Relaxed structures from a DFT study of interstitial F in a stack of amorphous HfO2 between Ru(0001) electrodes

They can include metastable forms and reference structures, such as a clean host or a free molecule. Learned potentials proposed many of the starting structures, and made any amorphous part.

A periodic cell (FHf43O86Ru75), relaxed in r2SCAN:
205
Lattice="9.7515 0 0 0.3751 9.7442 0 0.8912 0.2495 27.3937" pbc="T T T"
Ru 9.473 0.34 0.009
Ru 2.311 0.968 0.02
Ru 8.309 4.799 0.022
Ru 0.41 2.828 0.097
Ru 5.298 5.706 1.944
Ru 6.072 8.304 1.922
Ru 3.829 0.491 2.017
Ru 6.431 1.184 1.975
Ru 4.569 3.1 1.994
Ru 2.697 5.071 1.955
Ru 7.944 6.337 1.983
Ru 0.853 6.974 1.976
Ru 3.462 7.652 1.968
Ru 8.705 8.948 1.999
Ru 1.586 9.602 2.043
Ru 9.077 1.79 2.104
Ru 1.95 2.445 2.132
Ru 7.209 3.735 2.099
Ru 9.84 4.405 2.089
Ru 6.356 6.723 3.986
Ru 9.214 7.383 4.02
Ru 7.145 9.491 3.987
Ru 5.681 4.23 4.143
Ru 9.425 0.251 4.218
Ru 2.341 0.925 4.208
Ru 4.962 1.58 4.155
Ru 7.565 2.206 4.192
Ru 0.448 2.883 4.21
Ru 3.072 3.572 4.168
Ru 8.336 4.861 4.17
Ru 1.228 5.51 4.18
Ru 3.842 6.129 4.152
Ru 1.953 8.074 4.192
Ru 4.609 8.726 4.169
F 7.599 7.9 5.513
Ru 1.966 2.456 6.313
Ru 4.59 3.111 6.267
Ru 7.2 3.722 6.287
Ru 9.841 4.402 6.345
Ru 2.706 5.08 6.323
Ru 3.432 7.663 6.332
Ru 3.816 0.494 6.354
Ru 6.457 1.106 6.362
Ru 9.104 1.801 6.374
Ru 5.347 5.739 6.354
Ru 0.784 7.021 6.378
Ru 1.571 9.63 6.369
Ru 8.012 6.11 6.473
Ru 5.853 8.366 6.54
Ru 8.846 9.124 6.592
Ru 3.148 3.562 8.284
Ru 4.958 1.682 8.364
Ru 7.503 2.256 8.399
Ru 0.565 2.885 8.397
Ru 5.685 4.168 8.355
Ru 8.352 4.695 8.42
Ru 1.942 8.128 8.406
Ru 2.345 0.994 8.475
Ru 1.22 5.486 8.464
Ru 3.831 6.123 8.506
Ru 6.502 6.804 8.466
Ru 9.053 7.385 8.476
Ru 4.458 8.758 8.524
Ru 7.104 9.475 8.511
Ru 9.498 0.247 8.619
O 1.633 2.11 10.182
O 8.753 3.486 10.325
O 7.663 7.072 10.346
O 6.506 0.28 10.582
O 1.261 5.281 10.622
O 3.713 5.891 10.779
O 9.247 0.173 10.874
Hf 8.907 5.482 11.009
Hf 2.132 7.272 10.954
Hf 2.771 3.763 11.141
Hf 5.675 6.281 11.121
Hf 4.531 0.218 11.227
Hf 9.689 2.062 11.331
O 4.101 2.164 11.6
Hf 8.142 8.72 11.575
O 6.988 4.898 11.65
O 9.923 7.342 11.68
O 3.042 9.004 11.7
O 5.855 8.149 11.876
O 1.235 3.238 12.335
O 3.527 4.244 12.935
O 9.193 4.913 12.985
O 2.261 6.994 13.147
O 5.352 6.06 13.201
O 7.985 7.088 13.17
O 4.494 0.309 13.358
O 9.16 1.794 13.362
O 7.624 9.513 13.413
O 6.243 3.087 13.732
Hf 7.221 4.787 13.746
Hf 4.376 2.467 13.751
Hf 10.038 6.66 13.776
Hf 2.841 9.284 13.787
O 2.251 1.552 13.908
Hf 6.208 7.948 13.955
Hf 3.582 5.85 14.326
Hf 0.835 2.958 14.373
O 10.449 8.765 14.39
O 1.488 5.01 14.603
O 4.257 7.933 14.637
Hf 8.4 0.608 14.846
O 6.754 6.175 15.205
O 8.627 3.916 15.275
O 4.231 4.214 15.304
O 4.366 1.61 15.703
O 9.556 6.623 15.81
O 6.449 8.682 15.893
O 2.68 9.469 15.88
O 9.875 1.569 15.996
O 7.287 1.553 16.217
O 2.587 6.764 16.181
O 1.924 3.133 16.281
Hf 1.126 8.347 16.543
O 8.86 8.943 16.494
Hf 4.653 9.468 16.477
Hf 1.326 5.125 16.685
Hf 7.615 7.082 16.761
Hf 4.02 3.162 16.98
Hf 7.953 3.378 17.063
O 5.933 3.581 17.698
O 5.318 6.524 17.667
O 3.074 4.792 17.849
Hf 0.987 1.938 17.856
O 7.849 5.369 17.857
Hf 7.446 0.288 17.954
O 5.485 0.677 17.983
O 9.919 3.943 17.955
O 0.999 6.681 18.086
O 3.87 8.785 18.162
O 1.071 9.622 18.183
O 3.007 1.808 18.273
Hf 3.344 6.816 18.366
O 8.5 1.965 18.492
O 7.474 8.114 18.516
Hf 6.008 5.209 18.977
Hf 4.319 0.777 19.652
Hf 9.594 5.504 19.717
O 4.302 6.045 20.038
O 2.428 7.565 20.041
O 8.625 9.75 20.064
O 7.34 6.14 20.22
Hf 1.021 9.002 20.207
O 1.55 4.815 20.307
O 10.406 1.581 20.391
O 8.454 3.939 20.373
O 5.534 8.752 20.405
O 9.507 7.429 20.456
O 6.149 1.443 20.62
O 5.619 4.066 20.642
Hf 7.457 8.106 20.687
Hf 8.33 1.991 20.81
O 3.191 9.725 20.784
O 3.602 2.461 20.87
Hf 3.232 4.549 21.283
Hf 4.014 7.771 21.373
Hf 7.025 5.017 21.963
Hf 2.002 1.441 22.055
Hf 5.322 2.415 22.216
O 5.888 6.84 22.163
O 1.225 9.282 22.215
O 2.952 6.23 22.413
O 7.304 3.021 22.456
O 8.884 5.659 22.457
O 8.874 1.276 22.742
O 2.017 3.441 22.689
O 7.688 8.592 22.721
O 4.76 4.237 22.914
O 3.969 1.148 22.98
O 4.071 8.335 23.353
Hf 9.413 9.092 23.557
O 1.71 1.277 24.143
O 6.945 5.327 24.075
O 10.37 7.389 24.058
Hf 6.168 7.46 24.101
Hf 2.638 6.901 24.281
Hf 7.985 2.216 24.368
O 5.978 2.346 24.43
O 9.357 3.671 24.45
Hf 9.12 5.778 24.402
Hf 3.534 0.24 24.731
Hf 1.638 3.248 24.695
Hf 5.326 4.287 24.926
O 4.587 6.294 25.023
O 1.606 5.327 25.054
O 7.935 7.372 25.126
O 8.439 0.398 25.164
O 5.68 9.097 25.22
O 3.552 3.465 25.287
O 2.6 8.596 25.369
Ru 4.702 6.364 27.245
Ru 7.437 7.034 27.222
Ru 5.853 1.878 27.305
Ru 2.005 5.664 27.283
Ru 5.493 9.015 27.29
Ru 8.172 9.689 27.27
Ru 8.471 2.531 27.391
Ru 3.881 3.731 27.36
Ru 6.654 4.411 27.365
Ru 9.967 7.649 27.37
Ru 2.815 8.388 27.366

A periodic cell (FHf43O86Ru75), relaxed in r2SCAN:
205
Lattice="9.7515 0 0 0.3751 9.7442 0 0.8912 0.2495 27.3937" pbc="T T T"
Ru 9.492 0.344 0.005
Ru 7.608 2.303 0.007
Ru 8.346 4.819 0.031
Ru 0.436 2.842 0.092
Ru 3.51 7.65 1.94
Ru 6.14 8.313 1.944
Ru 3.884 0.52 1.977
Ru 6.495 1.164 1.995
Ru 4.623 3.119 1.996
Ru 2.746 5.081 1.957
Ru 5.36 5.729 1.971
Ru 7.981 6.356 2.016
Ru 0.852 6.988 1.982
Ru 8.734 8.957 2.032
Ru 1.617 9.619 2.007
Ru 9.108 1.799 2.105
Ru 1.985 2.473 2.091
Ru 7.252 3.747 2.103
Ru 9.871 4.421 2.094
Ru 1.935 8.022 4.011
Ru 4.726 8.721 4.003
Ru 2.372 1.022 4.069
Ru 5.01 1.592 4.144
Ru 3.115 3.558 4.15
Ru 5.741 4.226 4.14
Ru 3.877 6.175 4.147
Ru 6.487 6.819 4.145
Ru 9.511 0.278 4.213
Ru 7.614 2.224 4.196
Ru 0.501 2.886 4.196
Ru 8.377 4.858 4.194
Ru 1.259 5.528 4.165
Ru 9.146 7.443 4.18
Ru 7.232 9.383 4.172
F 3.069 9.056 5.665
Ru 2.007 2.427 6.333
Ru 4.645 3.125 6.281
Ru 7.226 3.745 6.293
Ru 9.89 4.423 6.316
Ru 2.739 5.032 6.256
Ru 5.411 5.699 6.317
Ru 7.998 6.367 6.324
Ru 6.497 1.192 6.38
Ru 9.099 1.831 6.35
Ru 0.893 7.043 6.38
Ru 6.057 8.323 6.357
Ru 8.693 8.988 6.395
Ru 4.021 0.663 6.478
Ru 3.58 7.315 6.593
Ru 1.344 9.707 6.577
Ru 3.191 3.602 8.312
Ru 8.38 4.804 8.32
Ru 5.026 1.726 8.441
Ru 7.581 2.323 8.419
Ru 0.58 2.9 8.377
Ru 5.743 4.217 8.372
Ru 6.558 6.817 8.405
Ru 9.11 7.394 8.399
Ru 2.035 8.133 8.432
Ru 2.385 1.02 8.519
Ru 1.224 5.49 8.463
Ru 4.548 8.767 8.465
Ru 7.122 9.471 8.462
Ru 9.353 0.244 8.606
Ru 3.915 6.079 8.751
O 1.585 2.104 10.195
O 8.721 3.503 10.252
O 7.568 7.065 10.349
O 6.418 0.254 10.55
O 1.209 5.274 10.627
O 9.163 0.181 10.866
O 3.653 5.856 10.911
Hf 8.854 5.495 10.99
Hf 2.08 7.255 10.979
Hf 5.64 6.261 11.136
Hf 4.445 0.207 11.233
Hf 2.716 3.76 11.157
Hf 9.627 2.068 11.305
O 4.061 2.164 11.598
O 6.956 4.868 11.639
Hf 8.065 8.72 11.56
O 9.863 7.346 11.659
O 2.964 9.01 11.715
O 5.773 8.141 11.884
O 1.169 3.232 12.331
O 3.454 4.207 12.976
O 9.149 4.92 12.968
O 7.931 7.084 13.145
O 5.32 6.026 13.213
O 2.198 6.985 13.155
O 4.44 0.31 13.355
O 9.115 1.789 13.352
O 7.574 9.506 13.411
O 6.204 3.073 13.73
Hf 7.179 4.772 13.741
Hf 4.335 2.454 13.755
Hf 9.981 6.655 13.778
Hf 2.785 9.279 13.798
O 2.207 1.547 13.913
Hf 6.165 7.932 13.958
Hf 3.538 5.839 14.328
Hf 0.795 2.953 14.369
O 10.406 8.767 14.395
O 1.438 5.006 14.61
O 4.21 7.922 14.62
Hf 8.363 0.602 14.838
O 6.738 6.177 15.197
O 8.587 3.911 15.264
O 4.217 4.232 15.324
O 4.334 1.612 15.706
O 9.525 6.622 15.816
O 6.405 8.674 15.891
O 2.645 9.462 15.892
O 9.839 1.575 15.992
O 7.26 1.546 16.22
O 2.561 6.757 16.186
O 1.904 3.13 16.28
O 8.825 8.94 16.495
Hf 4.623 9.474 16.481
Hf 1.089 8.336 16.551
Hf 1.303 5.12 16.691
Hf 7.573 7.079 16.769
Hf 4.003 3.166 16.986
Hf 7.935 3.369 17.06
O 5.918 3.571 17.706
O 5.314 6.518 17.663
Hf 0.971 1.933 17.846
O 7.829 5.361 17.847
O 3.053 4.789 17.859
Hf 7.43 0.286 17.963
O 5.468 0.674 17.982
O 9.902 3.937 17.957
O 0.979 6.676 18.095
O 3.86 8.777 18.167
O 1.048 9.616 18.184
O 2.991 1.802 18.273
Hf 3.331 6.813 18.367
O 8.491 1.959 18.492
O 7.459 8.113 18.528
Hf 6.005 5.204 18.977
Hf 4.316 0.782 19.657
Hf 9.597 5.502 19.739
O 4.305 6.051 20.036
O 2.423 7.563 20.046
O 8.62 9.747 20.073
O 7.343 6.135 20.216
Hf 1.017 9.004 20.213
O 1.556 4.812 20.316
O 10.404 1.581 20.397
O 8.446 3.934 20.366
O 5.537 8.762 20.413
O 9.506 7.43 20.466
O 6.151 1.45 20.619
O 5.611 4.068 20.645
Hf 7.455 8.099 20.699
Hf 8.333 1.987 20.811
O 3.191 9.725 20.785
O 3.607 2.46 20.872
Hf 3.245 4.549 21.284
Hf 4.018 7.773 21.371
Hf 7.03 5.014 21.96
Hf 2.009 1.444 22.057
Hf 5.332 2.416 22.22
O 5.913 6.851 22.158
O 1.234 9.29 22.218
O 8.902 5.64 22.437
O 2.974 6.224 22.415
O 7.314 3.019 22.456
O 8.874 1.267 22.747
O 2.039 3.443 22.694
O 7.71 8.588 22.738
O 4.792 4.245 22.918
O 3.981 1.148 22.983
O 4.086 8.33 23.349
Hf 9.438 9.091 23.575
O 10.398 7.374 24.017
O 1.728 1.28 24.146
O 6.978 5.342 24.072
Hf 6.212 7.471 24.1
Hf 2.666 6.886 24.287
Hf 8.006 2.216 24.368
O 6.001 2.353 24.442
O 9.381 3.667 24.448
Hf 9.15 5.776 24.385
Hf 1.664 3.248 24.706
Hf 3.923 9.965 24.723
Hf 5.363 4.297 24.93
O 4.625 6.305 25.023
O 1.608 5.329 25.058
O 7.983 7.378 25.141
O 8.482 0.41 25.186
O 5.714 9.108 25.201
O 3.578 3.505 25.288
O 2.595 8.59 25.351
Ru 4.751 6.361 27.245
Ru 7.462 7.038 27.247
Ru 5.914 1.892 27.309
Ru 2.048 5.686 27.293
Ru 2.854 8.393 27.348
Ru 5.539 9.032 27.274
Ru 8.188 9.709 27.291
Ru 3.237 1.226 27.384
Ru 3.921 3.744 27.356
Ru 6.699 4.44 27.368
Ru 10.001 7.662 27.385

A periodic cell (FHf43O86Ru75), relaxed in r2SCAN:
205
Lattice="9.7515 0 0 0.3751 9.7442 0 0.8912 0.2495 27.3937" pbc="T T T"
Ru 2.356 0.958 0.021
Ru 7.588 2.284 0.006
Ru 8.337 4.799 0.022
Ru 0.44 2.821 0.08
Ru 3.514 7.641 1.948
Ru 3.862 0.496 2.025
Ru 6.471 1.149 2.009
Ru 4.609 3.1 2.011
Ru 2.733 5.068 1.95
Ru 5.343 5.722 1.972
Ru 7.958 6.335 1.996
Ru 0.853 6.969 1.963
Ru 6.115 8.301 1.963
Ru 8.707 8.942 1.991
Ru 1.621 9.606 2.015
Ru 9.091 1.811 2.081
Ru 1.98 2.441 2.123
Ru 7.233 3.729 2.104
Ru 9.866 4.395 2.074
Ru 9.045 7.367 4.042
Ru 2.09 8.024 4.003
Ru 9.445 0.356 4.054
Ru 3.858 6.15 4.149
Ru 2.357 0.9 4.212
Ru 4.998 1.578 4.171
Ru 7.612 2.201 4.191
Ru 0.466 2.869 4.198
Ru 3.12 3.581 4.152
Ru 5.717 4.214 4.153
Ru 8.363 4.856 4.175
Ru 1.259 5.495 4.151
Ru 6.489 6.783 4.161
Ru 4.613 8.721 4.167
Ru 7.236 9.368 4.171
F 0.548 8.596 5.663
Ru 3.881 0.515 6.335
Ru 2.037 2.495 6.29
Ru 4.614 3.121 6.276
Ru 7.225 3.741 6.286
Ru 9.874 4.376 6.327
Ru 2.751 5.071 6.317
Ru 5.352 5.728 6.337
Ru 8.005 6.337 6.327
Ru 6.481 1.166 6.375
Ru 9.111 1.733 6.372
Ru 3.447 7.684 6.355
Ru 6.061 8.322 6.375
Ru 0.906 6.758 6.468
Ru 8.486 9.003 6.55
Ru 1.415 0.11 6.634
Ru 3.186 3.577 8.321
Ru 5.723 4.204 8.34
Ru 8.358 4.754 8.35
Ru 4.998 1.733 8.385
Ru 7.558 2.291 8.398
Ru 0.58 2.841 8.372
Ru 6.522 6.8 8.416
Ru 9.109 7.34 8.431
Ru 1.92 8.079 8.405
Ru 1.219 5.422 8.53
Ru 3.863 6.151 8.511
Ru 4.521 8.757 8.453
Ru 7.05 9.497 8.512
Ru 9.395 0.246 8.578
Ru 2.5 1.041 8.636
O 1.585 2.104 10.199
O 8.712 3.513 10.27
O 7.579 7.082 10.351
O 6.429 0.283 10.582
O 1.225 5.28 10.687
O 3.682 5.911 10.779
O 9.175 0.189 10.852
Hf 8.856 5.506 11
Hf 2.092 7.274 10.96
Hf 2.72 3.769 11.146
Hf 5.645 6.287 11.121
Hf 4.46 0.225 11.244
Hf 9.621 2.077 11.318
O 4.053 2.172 11.612
O 6.954 4.892 11.642
Hf 8.083 8.729 11.569
O 9.873 7.358 11.672
O 2.981 9.012 11.712
O 5.79 8.155 11.885
O 1.183 3.22 12.334
O 3.476 4.25 12.939
O 9.154 4.921 12.972
O 5.322 6.051 13.2
O 2.213 6.996 13.15
O 7.94 7.088 13.151
O 4.447 0.322 13.363
O 9.113 1.794 13.354
O 7.584 9.512 13.414
O 6.205 3.088 13.725
Hf 7.183 4.786 13.739
Hf 4.335 2.476 13.753
Hf 9.995 6.661 13.774
Hf 2.795 9.29 13.798
O 2.214 1.557 13.92
Hf 6.172 7.942 13.957
Hf 3.546 5.855 14.32
Hf 0.796 2.96 14.37
O 10.414 8.772 14.395
O 1.448 5.011 14.602
O 4.22 7.935 14.627
Hf 8.367 0.606 14.846
O 6.732 6.182 15.198
O 8.592 3.918 15.264
O 4.206 4.227 15.303
O 4.344 1.622 15.704
O 9.53 6.628 15.812
O 6.416 8.683 15.89
O 2.651 9.472 15.891
O 9.843 1.583 15.993
O 7.265 1.553 16.223
O 2.567 6.765 16.179
O 1.907 3.136 16.28
Hf 1.097 8.342 16.548
O 8.833 8.947 16.498
Hf 4.632 9.483 16.476
Hf 1.312 5.128 16.684
Hf 7.578 7.085 16.768
Hf 4.008 3.173 16.981
Hf 7.941 3.375 17.059
O 5.922 3.582 17.701
O 5.324 6.527 17.664
Hf 0.978 1.94 17.848
O 3.062 4.799 17.849
O 7.837 5.367 17.847
Hf 7.438 0.291 17.968
O 5.476 0.68 17.98
O 9.91 3.947 17.954
O 0.988 6.685 18.089
O 3.868 8.784 18.162
O 1.056 9.624 18.182
O 3 1.81 18.269
Hf 3.342 6.82 18.363
O 8.497 1.969 18.495
O 7.47 8.118 18.527
Hf 6.013 5.211 18.98
Hf 4.326 0.791 19.655
Hf 9.605 5.512 19.722
O 4.312 6.053 20.034
O 2.435 7.57 20.041
O 8.629 9.753 20.076
O 7.359 6.14 20.214
Hf 1.028 9.01 20.209
O 1.562 4.825 20.309
O 10.415 1.584 20.392
O 8.47 3.944 20.377
O 5.55 8.77 20.409
O 9.517 7.437 20.461
O 6.161 1.458 20.612
O 5.633 4.075 20.646
Hf 7.467 8.103 20.702
Hf 8.345 1.995 20.811
O 3.202 9.731 20.781
O 3.615 2.472 20.865
Hf 3.244 4.557 21.286
Hf 4.031 7.78 21.367
Hf 7.052 5.022 21.961
Hf 2.018 1.448 22.056
Hf 5.341 2.428 22.212
O 5.927 6.854 22.152
O 1.245 9.29 22.216
O 2.975 6.24 22.411
O 7.324 3.026 22.454
O 8.91 5.668 22.454
O 8.896 1.284 22.747
O 2.035 3.448 22.686
O 7.72 8.594 22.741
O 4.784 4.249 22.916
O 3.99 1.156 22.97
O 4.115 8.34 23.344
Hf 9.447 9.106 23.57
O 1.739 1.283 24.144
O 6.976 5.339 24.073
O 10.399 7.399 24.064
Hf 6.205 7.469 24.099
Hf 2.674 6.901 24.284
Hf 8.01 2.227 24.367
O 6.002 2.353 24.426
O 9.383 3.68 24.449
Hf 9.151 5.787 24.402
Hf 3.576 0.246 24.725
Hf 1.665 3.254 24.7
Hf 5.357 4.293 24.929
O 4.624 6.302 25.021
O 1.628 5.334 25.051
O 8.477 0.417 25.18
O 7.964 7.37 25.16
O 5.716 9.098 25.224
O 3.58 3.485 25.282
O 2.65 8.6 25.35
Ru 4.738 6.358 27.244
Ru 5.887 1.879 27.324
Ru 2.038 5.659 27.287
Ru 7.453 7.031 27.253
Ru 2.842 8.381 27.349
Ru 5.525 9.022 27.298
Ru 8.173 9.697 27.293
Ru 10.382 0.567 27.381
Ru 3.913 3.726 27.356
Ru 6.671 4.414 27.378
Ru 9.993 7.651 27.36
